Relaxed structures from a DFT study of NH2NH adsorbed on Mo(110) precovered with 10.7 F per nm²

They can include metastable forms and reference structures, such as a clean host or a free molecule. Learned potentials proposed many of the starting structures, and made any amorphous part.

A slab (F12H3Mo64N2), relaxed in rev-vdW-DF2 with the first 32 atoms held:
81
Lattice="10.9074 0 0 -3.6358 10.2836 0 0 0 22.5" pbc="T T F"
Mo 0 0 6
Mo 2.727 0 6
Mo 5.454 0 6
Mo 8.181 0 6
Mo -0.909 2.571 6
Mo 1.818 2.571 6
Mo 4.545 2.571 6
Mo 7.272 2.571 6
Mo -1.818 5.142 6
Mo 0.909 5.142 6
Mo 3.636 5.142 6
Mo 6.363 5.142 6
Mo -2.727 7.713 6
Mo 0 7.713 6
Mo 2.727 7.713 6
Mo 5.454 7.713 6
Mo 0.909 1.285 8.226
Mo 3.636 1.285 8.226
Mo 6.363 1.285 8.226
Mo 9.089 1.285 8.226
Mo 0 3.856 8.226
Mo 2.727 3.856 8.226
Mo 5.454 3.856 8.226
Mo 8.181 3.856 8.226
Mo -0.909 6.427 8.226
Mo 1.818 6.427 8.226
Mo 4.545 6.427 8.226
Mo 7.272 6.427 8.226
Mo -1.818 8.998 8.226
Mo 0.909 8.998 8.226
Mo 3.636 8.998 8.226
Mo 6.363 8.998 8.226
Mo -1.807 5.13 10.427
Mo 3.658 5.12 10.42
Mo 1.823 10.276 10.401
Mo 7.267 10.275 10.437
Mo -0.888 2.572 10.461
Mo 1.819 2.577 10.473
Mo 4.566 2.566 10.467
Mo 7.286 2.576 10.489
Mo 0.912 5.14 10.489
Mo 6.377 5.147 10.456
Mo -0.001 7.717 10.509
Mo 2.721 7.691 10.451
Mo 5.457 7.712 10.506
Mo 8.179 7.701 10.478
Mo -0.914 10.269 10.462
Mo 4.556 10.269 10.502
Mo 3.84 1.212 12.571
Mo 9.257 1.222 12.641
Mo 0.976 1.278 12.627
Mo 8.187 3.841 12.612
Mo 2.028 6.345 12.633
Mo 4.512 6.37 12.623
Mo -1.826 9.135 12.637
Mo 3.571 9.083 12.596
Mo 6.389 1.24 12.679
Mo 5.378 3.792 12.737
Mo 0.019 3.928 12.681
Mo 2.738 3.894 12.693
Mo 7.471 6.314 12.652
Mo -0.98 6.379 12.694
Mo 0.955 8.951 12.656
Mo 6.449 9.045 12.721
F 4.76 8.02 13.987
F 1.238 2.927 14.107
F 6.711 2.888 14.143
F 9.353 2.921 14.112
F 5.764 5.537 14.105
F -0.679 8.069 14.05
F 1.785 7.712 14.225
F 7.356 7.789 14.197
F 6.876 0.062 14.323
F 9.665 0.054 14.343
F 1.559 0.166 14.324
N 3.98 3.411 14.343
F -0.177 5.337 14.296
N 3.842 2.016 14.705
H 2.964 1.854 15.219
H 4.046 4.016 15.175
H 4.634 1.706 15.285

A slab (F12H3Mo64N2), relaxed in rev-vdW-DF2 with the first 32 atoms held:
81
Lattice="10.9074 0 0 -3.6358 10.2836 0 0 0 22.5" pbc="T T F"
Mo 0 0 6
Mo 2.727 0 6
Mo 5.454 0 6
Mo 8.181 0 6
Mo -0.909 2.571 6
Mo 1.818 2.571 6
Mo 4.545 2.571 6
Mo 7.272 2.571 6
Mo -1.818 5.142 6
Mo 0.909 5.142 6
Mo 3.636 5.142 6
Mo 6.363 5.142 6
Mo -2.727 7.713 6
Mo 0 7.713 6
Mo 2.727 7.713 6
Mo 5.454 7.713 6
Mo 0.909 1.285 8.226
Mo 3.636 1.285 8.226
Mo 6.363 1.285 8.226
Mo 9.089 1.285 8.226
Mo 0 3.856 8.226
Mo 2.727 3.856 8.226
Mo 5.454 3.856 8.226
Mo 8.181 3.856 8.226
Mo -0.909 6.427 8.226
Mo 1.818 6.427 8.226
Mo 4.545 6.427 8.226
Mo 7.272 6.427 8.226
Mo -1.818 8.998 8.226
Mo 0.909 8.998 8.226
Mo 3.636 8.998 8.226
Mo 6.363 8.998 8.226
Mo 7.267 2.573 10.431
Mo 9.992 2.587 10.41
Mo -2.713 7.723 10.45
Mo 0.014 7.726 10.431
Mo 2.724 7.721 10.435
Mo 5.456 7.719 10.45
Mo -0.914 10.274 10.437
Mo 1.836 2.584 10.471
Mo 4.521 2.588 10.46
Mo -1.788 5.122 10.528
Mo 0.919 5.135 10.502
Mo 3.681 5.13 10.453
Mo 6.416 5.124 10.5
Mo -3.63 10.27 10.509
Mo 1.828 10.279 10.461
Mo 4.576 10.251 10.514
Mo 6.293 1.312 12.504
Mo 4.475 6.448 12.53
Mo 0.809 1.317 12.566
Mo 9.045 1.319 12.587
Mo 1.896 6.363 12.57
Mo 7.261 6.455 12.594
Mo 0.927 9.056 12.6
Mo 3.73 1.238 12.695
Mo 2.775 3.895 12.741
Mo -0.905 6.564 12.679
Mo -1.672 8.875 12.686
Mo 0.075 3.686 12.754
Mo 5.492 3.736 12.763
Mo 8.285 3.676 12.763
Mo 3.663 8.83 12.796
Mo 6.412 8.819 12.773
F 2.049 0.488 14.035
F 7.549 0.589 14.027
F 10.291 0.53 14.065
F 5.756 5.744 14.051
F 8.562 5.799 14.092
F 0.504 6.14 14.171
F 6.923 3.46 14.34
F -3.01 8.554 14.294
F 2.137 8.787 14.295
N 4.112 3.514 14.351
F -1.223 3.552 14.36
F 1.448 3.63 14.37
F 5.074 8.574 14.369
N 3.984 2.15 14.798
H 4.153 4.174 15.143
H 4.798 1.864 15.36
H 3.124 2.035 15.357

A slab (F12H3Mo64N2), relaxed in rev-vdW-DF2 with the first 32 atoms held:
81
Lattice="10.9074 0 0 -3.6358 10.2836 0 0 0 22.5" pbc="T T F"
Mo 0 0 6
Mo 2.727 0 6
Mo 5.454 0 6
Mo 8.181 0 6
Mo -0.909 2.571 6
Mo 1.818 2.571 6
Mo 4.545 2.571 6
Mo 7.272 2.571 6
Mo -1.818 5.142 6
Mo 0.909 5.142 6
Mo 3.636 5.142 6
Mo 6.363 5.142 6
Mo -2.727 7.713 6
Mo 0 7.713 6
Mo 2.727 7.713 6
Mo 5.454 7.713 6
Mo 0.909 1.285 8.226
Mo 3.636 1.285 8.226
Mo 6.363 1.285 8.226
Mo 9.089 1.285 8.226
Mo 0 3.856 8.226
Mo 2.727 3.856 8.226
Mo 5.454 3.856 8.226
Mo 8.181 3.856 8.226
Mo -0.909 6.427 8.226
Mo 1.818 6.427 8.226
Mo 4.545 6.427 8.226
Mo 7.272 6.427 8.226
Mo -1.818 8.998 8.226
Mo 0.909 8.998 8.226
Mo 3.636 8.998 8.226
Mo 6.363 8.998 8.226
Mo 3.664 5.127 10.429
Mo -2.708 7.7 10.434
Mo -0.929 10.273 10.435
Mo 1.833 10.274 10.432
Mo -0.887 2.571 10.462
Mo 1.821 2.576 10.477
Mo 4.563 2.573 10.471
Mo 7.265 2.579 10.46
Mo 0.912 5.141 10.482
Mo 6.394 5.135 10.481
Mo 9.095 5.117 10.498
Mo -0.014 7.711 10.491
Mo 2.73 7.69 10.451
Mo 5.445 7.708 10.476
Mo -3.613 10.254 10.465
Mo 4.547 10.271 10.481
Mo 9.127 1.26 12.527
Mo 0.913 9.054 12.525
Mo 3.809 1.212 12.559
Mo 1.007 1.291 12.647
Mo 1.998 6.298 12.64
Mo 4.525 6.398 12.622
Mo 7.324 6.436 12.582
Mo 6.514 8.868 12.631
Mo 6.435 1.251 12.68
Mo 8.269 3.675 12.713
Mo -0.023 3.766 12.7
Mo 5.409 3.807 12.745
Mo 2.768 3.896 12.686
Mo -0.911 6.536 12.678
Mo 3.581 9.083 12.69
Mo -1.83 9.015 12.753
F 9.81 0.086 14.137
F 1.295 2.944 14.147
F 8.454 5.523 14.076
F 0.394 5.599 14.063
F 5.779 5.557 14.104
F 1.946 8.008 14.07
F 4.822 8.048 14.055
F 6.722 2.959 14.197
F 1.542 0.134 14.332
F 9.574 3.255 14.316
N 4.003 3.396 14.331
F -1.041 7.898 14.324
F 6.923 0.117 14.364
N 3.865 2.003 14.695
H 2.994 1.847 15.224
H 4.069 4.001 15.164
H 4.666 1.687 15.26

A slab (F12H3Mo64N2), relaxed in rev-vdW-DF2 with the first 32 atoms held:
81
Lattice="10.9074 0 0 -3.6358 10.2836 0 0 0 22.5" pbc="T T F"
Mo 0 0 6
Mo 2.727 0 6
Mo 5.454 0 6
Mo 8.181 0 6
Mo -0.909 2.571 6
Mo 1.818 2.571 6
Mo 4.545 2.571 6
Mo 7.272 2.571 6
Mo -1.818 5.142 6
Mo 0.909 5.142 6
Mo 3.636 5.142 6
Mo 6.363 5.142 6
Mo -2.727 7.713 6
Mo 0 7.713 6
Mo 2.727 7.713 6
Mo 5.454 7.713 6
Mo 0.909 1.285 8.226
Mo 3.636 1.285 8.226
Mo 6.363 1.285 8.226
Mo 9.089 1.285 8.226
Mo 0 3.856 8.226
Mo 2.727 3.856 8.226
Mo 5.454 3.856 8.226
Mo 8.181 3.856 8.226
Mo -0.909 6.427 8.226
Mo 1.818 6.427 8.226
Mo 4.545 6.427 8.226
Mo 7.272 6.427 8.226
Mo -1.818 8.998 8.226
Mo 0.909 8.998 8.226
Mo 3.636 8.998 8.226
Mo 6.363 8.998 8.226
Mo 0.003 0.011 10.443
Mo 8.166 0.015 10.431
Mo 0.933 5.139 10.42
Mo 6.354 5.141 10.441
Mo -1.813 5.152 10.439
Mo 5.481 7.687 10.445
Mo -0.87 10.271 10.434
Mo -0.897 2.581 10.494
Mo 1.813 2.584 10.463
Mo 4.557 2.557 10.487
Mo 7.301 2.554 10.496
Mo 3.626 5.147 10.476
Mo -2.708 7.696 10.489
Mo -0.002 7.727 10.485
Mo 2.714 7.693 10.462
Mo 1.826 10.275 10.51
Mo 3.727 8.966 12.536
Mo 6.343 9.014 12.488
Mo 1.016 1.14 12.605
Mo 3.624 1.322 12.619
Mo 5.45 3.828 12.569
Mo 8.1 3.855 12.591
Mo -0.85 6.268 12.572
Mo 1.841 6.523 12.645
Mo 6.502 1.226 12.743
Mo 2.666 3.781 12.669
Mo -0.019 3.946 12.675
Mo 4.63 6.433 12.675
Mo -1.824 9.117 12.693
Mo 9.146 1.099 12.816
Mo 7.293 6.29 12.765
Mo 0.839 8.86 12.793
F 4.899 0.458 14.104
F 3.997 2.995 14.105
F 9.423 3.199 14.086
F 3.123 5.576 14.052
F 7.564 8.442 14.078
F 6.69 3.16 14.159
F -0.186 1.046 14.305
F 1.258 3.589 14.263
F -2.066 6.256 14.269
F -0.626 8.88 14.34
N 7.737 0.689 14.396
F 5.885 6.325 14.366
F 1.679 7.766 14.381
N 3.89 9.583 14.726
H 7.695 1.296 15.231
H 4.675 9.198 15.268
H 3.016 9.45 15.255

A slab (F12H3Mo64N2), relaxed in rev-vdW-DF2 with the first 32 atoms held:
81
Lattice="10.9074 0 0 -3.6358 10.2836 0 0 0 22.5" pbc="T T F"
Mo 0 0 6
Mo 2.727 0 6
Mo 5.454 0 6
Mo 8.181 0 6
Mo -0.909 2.571 6
Mo 1.818 2.571 6
Mo 4.545 2.571 6
Mo 7.272 2.571 6
Mo -1.818 5.142 6
Mo 0.909 5.142 6
Mo 3.636 5.142 6
Mo 6.363 5.142 6
Mo -2.727 7.713 6
Mo 0 7.713 6
Mo 2.727 7.713 6
Mo 5.454 7.713 6
Mo 0.909 1.285 8.226
Mo 3.636 1.285 8.226
Mo 6.363 1.285 8.226
Mo 9.089 1.285 8.226
Mo 0 3.856 8.226
Mo 2.727 3.856 8.226
Mo 5.454 3.856 8.226
Mo 8.181 3.856 8.226
Mo -0.909 6.427 8.226
Mo 1.818 6.427 8.226
Mo 4.545 6.427 8.226
Mo 7.272 6.427 8.226
Mo -1.818 8.998 8.226
Mo 0.909 8.998 8.226
Mo 3.636 8.998 8.226
Mo 6.363 8.998 8.226
Mo -0.893 2.564 10.427
Mo 3.66 5.121 10.432
Mo -0.921 10.269 10.445
Mo 1.83 10.276 10.408
Mo 7.267 10.278 10.448
Mo 1.823 2.57 10.47
Mo 4.563 2.564 10.465
Mo 7.271 2.586 10.467
Mo 0.923 5.122 10.474
Mo 6.389 5.143 10.505
Mo 9.077 5.128 10.452
Mo -0.006 7.711 10.494
Mo 2.727 7.686 10.467
Mo 5.465 7.707 10.522
Mo 8.17 7.713 10.455
Mo 4.551 10.262 10.487
Mo 3.824 1.211 12.565
Mo 0.973 1.331 12.619
Mo 9.149 1.292 12.566
Mo -0.036 3.882 12.634
Mo 4.505 6.362 12.629
Mo -0.932 6.489 12.596
Mo 0.932 9.006 12.616
Mo -1.828 9.12 12.626
Mo 6.421 1.249 12.683
Mo 8.346 3.743 12.679
Mo 2.777 3.843 12.681
Mo 2.012 6.274 12.66
Mo 7.446 6.445 12.727
Mo 6.475 8.95 12.719
Mo 3.555 9.105 12.654
Mo 5.36 3.787 12.753
F 4.709 8.007 14.027
F 6.701 2.883 14.149
F 1.161 2.974 14.129
F 5.692 5.489 14.111
F 0.277 5.564 14.071
F 1.99 7.903 14.107
F -0.62 8.143 14.066
F 9.658 0.118 14.229
F 1.512 0.165 14.298
F 8.271 5.168 14.254
F 7.246 7.792 14.332
F 6.866 0.102 14.364
N 3.969 3.36 14.363
N 3.856 1.963 14.711
H 2.985 1.778 15.23
H 4.023 3.962 15.198
H 4.661 1.655 15.275

A slab (F12Mo64), relaxed in rev-vdW-DF2 with the first 32 atoms held:
76
Lattice="10.9074 0 0 -3.6358 10.2836 0 0 0 22.5" pbc="T T F"
Mo 0 0 6
Mo 2.727 0 6
Mo 5.454 0 6
Mo 8.181 0 6
Mo -0.909 2.571 6
Mo 1.818 2.571 6
Mo 4.545 2.571 6
Mo 7.272 2.571 6
Mo -1.818 5.142 6
Mo 0.909 5.142 6
Mo 3.636 5.142 6
Mo 6.363 5.142 6
Mo -2.727 7.713 6
Mo 0 7.713 6
Mo 2.727 7.713 6
Mo 5.454 7.713 6
Mo 0.909 1.285 8.226
Mo 3.636 1.285 8.226
Mo 6.363 1.285 8.226
Mo 9.089 1.285 8.226
Mo 0 3.856 8.226
Mo 2.727 3.856 8.226
Mo 5.454 3.856 8.226
Mo 8.181 3.856 8.226
Mo -0.909 6.427 8.226
Mo 1.818 6.427 8.226
Mo 4.545 6.427 8.226
Mo 7.272 6.427 8.226
Mo -1.818 8.998 8.226
Mo 0.909 8.998 8.226
Mo 3.636 8.998 8.226
Mo 6.363 8.998 8.226
Mo -0.914 2.589 10.432
Mo 1.833 2.602 10.45
Mo 4.54 2.567 10.422
Mo 3.662 5.146 10.435
Mo -2.714 7.731 10.448
Mo 0.014 7.723 10.421
Mo 2.729 7.728 10.428
Mo 5.454 7.715 10.448
Mo 2.728 0.002 10.458
Mo 7.262 2.557 10.462
Mo -1.787 5.115 10.525
Mo 0.918 5.146 10.498
Mo 6.406 5.111 10.497
Mo -3.628 10.277 10.522
Mo 1.838 10.269 10.475
Mo 4.568 10.264 10.533
Mo 1.87 6.403 12.547
Mo 4.454 6.429 12.546
Mo 3.685 1.174 12.631
Mo 9.093 1.321 12.592
Mo 0.832 1.364 12.619
Mo 6.222 1.361 12.608
Mo 2.831 3.782 12.615
Mo 5.419 3.822 12.644
Mo 7.205 6.436 12.598
Mo -0.943 6.519 12.639
Mo 0.911 9.034 12.615
Mo 8.356 3.705 12.749
Mo -1.669 8.861 12.674
Mo 0.104 3.708 12.816
Mo 3.656 8.819 12.788
Mo 6.421 8.792 12.787
F 7.574 0.536 13.985
F 5.71 5.608 14.045
F 10.334 0.543 14.075
F 2.205 0.883 14.139
F 8.503 5.749 14.081
F 0.432 5.844 14.064
F 6.751 3.151 14.158
F 1.682 3.636 14.321
F -2.93 8.653 14.3
F 2.136 8.75 14.293
F -1.217 3.519 14.407
F 5.072 8.549 14.364
